Relaxed structures from a DFT study of these cases:
- H2 adsorbed on Cu2O(100) with 5.6 bridging OH per nm² (a model of copper's native oxide), carrying the product of O-H* + RuO4 → O-RuO3(OH)*
- the reaction RuO3(OH)* + H2 → (RuO3(OH)·H2)* (with its H-H bond parted) on Cu2O(100) with 5.6 bridging OH per nm² (a model of copper's native oxide), carrying the product of O-H* + RuO4 → O-RuO3(OH)*
- the reaction RuO3(OH)* + H2 → RuHO3* + H2O on Cu2O(100) with 5.6 bridging OH per nm² (a model of copper's native oxide), carrying the product of O-H* + RuO4 → O-RuO3(OH)*
- the reaction RuO3(OH)* + H2 → RuHO2(OH)2* on Cu2O(100) with 5.6 bridging OH per nm² (a model of copper's native oxide), carrying the product of O-H* + RuO4 → O-RuO3(OH)*

They can include metastable forms and reference structures, such as a clean host or a free molecule. Learned potentials proposed many of the starting structures, and made any amorphous part.

A slab (Cu64H18O44Ru, net moment 2 μB), relaxed in r2SCAN+rVV10 with the first 56 atoms held:
127
Lattice="11.9648 0 0 0 11.9648 0 0 0 27.5" pbc="T T F"
H 2.984 0.804 6.008
H 8.967 0.816 6.012
H 5.975 3.802 6.002
H 11.955 3.81 6.005
H 2.991 6.791 6.003
H 8.97 6.787 6
H -0.001 9.783 6.015
H 5.982 9.79 6.003
O 5.976 2.989 6.521
O 11.957 2.994 6.521
O 2.989 5.976 6.522
O 8.971 5.975 6.521
O 5.98 8.975 6.521
O 11.962 8.967 6.53
O 2.984 11.954 6.526
O 8.966 11.963 6.525
Cu 1.565 0.014 7.71
Cu 4.402 0.014 7.711
Cu 7.549 0.019 7.712
Cu 10.384 0.017 7.71
Cu 1.411 3.013 7.706
Cu 4.558 3.011 7.706
Cu 7.394 3.013 7.707
Cu 10.54 3.014 7.707
Cu 1.57 6.001 7.706
Cu 4.406 5.999 7.708
Cu 7.552 5.999 7.706
Cu 10.388 6.001 7.708
Cu 1.416 8.988 7.714
Cu 4.563 8.997 7.706
Cu 7.397 8.995 7.708
Cu 10.542 8.988 7.713
O 5.975 0.001 8.656
O 2.984 2.988 8.651
O 8.967 2.99 8.653
O 5.98 5.982 8.652
O 11.962 5.983 8.652
O 2.992 8.972 8.655
O 8.968 8.971 8.656
O 11.957 11.963 8.655
Cu 2.983 1.487 9.714
Cu 5.978 1.505 9.71
Cu 8.969 1.488 9.714
Cu 11.958 1.503 9.708
Cu 2.985 4.491 9.708
Cu 5.98 4.481 9.716
Cu 8.97 4.493 9.71
Cu 11.96 4.482 9.714
Cu 2.989 7.469 9.715
Cu 5.978 7.486 9.708
Cu 8.969 7.469 9.718
Cu 11.961 7.485 9.71
Cu 2.986 10.476 9.71
Cu 5.977 10.464 9.718
Cu 8.969 10.476 9.71
Cu 11.958 10.46 9.715
O 6.033 2.989 10.795
O 11.927 2.993 10.79
O 2.979 5.977 10.796
O 9.014 5.977 10.794
O 0.104 8.969 10.791
O 5.822 8.971 10.758
O 2.998 11.96 10.797
O 8.93 11.963 10.791
Cu 7.375 8.989 11.705
Cu 10.48 9.001 11.699
Cu 1.489 0.057 11.845
Cu 1.475 3.017 11.84
Cu 4.525 3.009 11.847
Cu 10.425 0.024 11.855
Cu 7.504 3.002 11.909
Cu 10.459 3.016 11.902
Cu 1.499 6.028 11.889
Cu 4.477 5.988 11.865
Cu 7.531 6.023 11.881
Cu 10.5 6.062 11.882
Cu 4.423 8.97 11.926
Cu 7.476 11.942 11.916
Cu 4.47 11.963 11.902
Cu 1.507 8.933 11.983
O 8.917 9.028 12.637
O 11.936 0.086 12.887
O 3.001 3.031 12.871
O 5.998 5.999 12.898
O 5.967 0.014 12.967
O 8.987 3.012 13.004
O 0.016 6.103 12.971
O 3.003 8.971 13.061
Cu 9.047 7.557 13.808
Cu 0.242 10.504 13.849
Cu 8.996 10.48 13.841
Cu 8.986 1.418 13.928
Cu 3.015 1.491 13.871
Cu 0.028 1.632 13.873
Cu 5.975 1.594 13.902
Cu 6.001 4.447 13.874
Cu 0.012 4.487 13.858
Cu 2.984 4.565 13.878
Cu 9.056 4.625 13.89
Cu 6.14 7.539 13.875
Cu 6.092 10.413 13.907
Cu 2.959 7.394 13.985
Cu 0.298 7.657 13.996
Cu 3.001 10.574 13.961
O 9.99 9.058 14.859
O 0.008 3.06 15.04
O 9.049 6.103 14.963
O 6.187 8.962 15.035
O 0.628 9.166 14.983
O 8.854 11.916 15.004
O 3.114 0.089 15.06
O 5.926 3.036 15.054
O 2.894 5.934 15.116
H 9.9 6.218 15.445
H 6.695 3.03 15.637
H 0.813 3.089 15.572
H 7.001 8.973 15.555
H 2.374 0.078 15.678
H 3.667 5.921 15.695
H 9.565 11.762 15.667
O 11.465 7.017 15.775
H 0.204 6.644 16.319
Ru 11.054 8.988 16.444
O 10.762 10.896 16.62
H 0.53 9.184 17.112
H 11.45 11.304 17.155
O 10.364 8.31 17.796
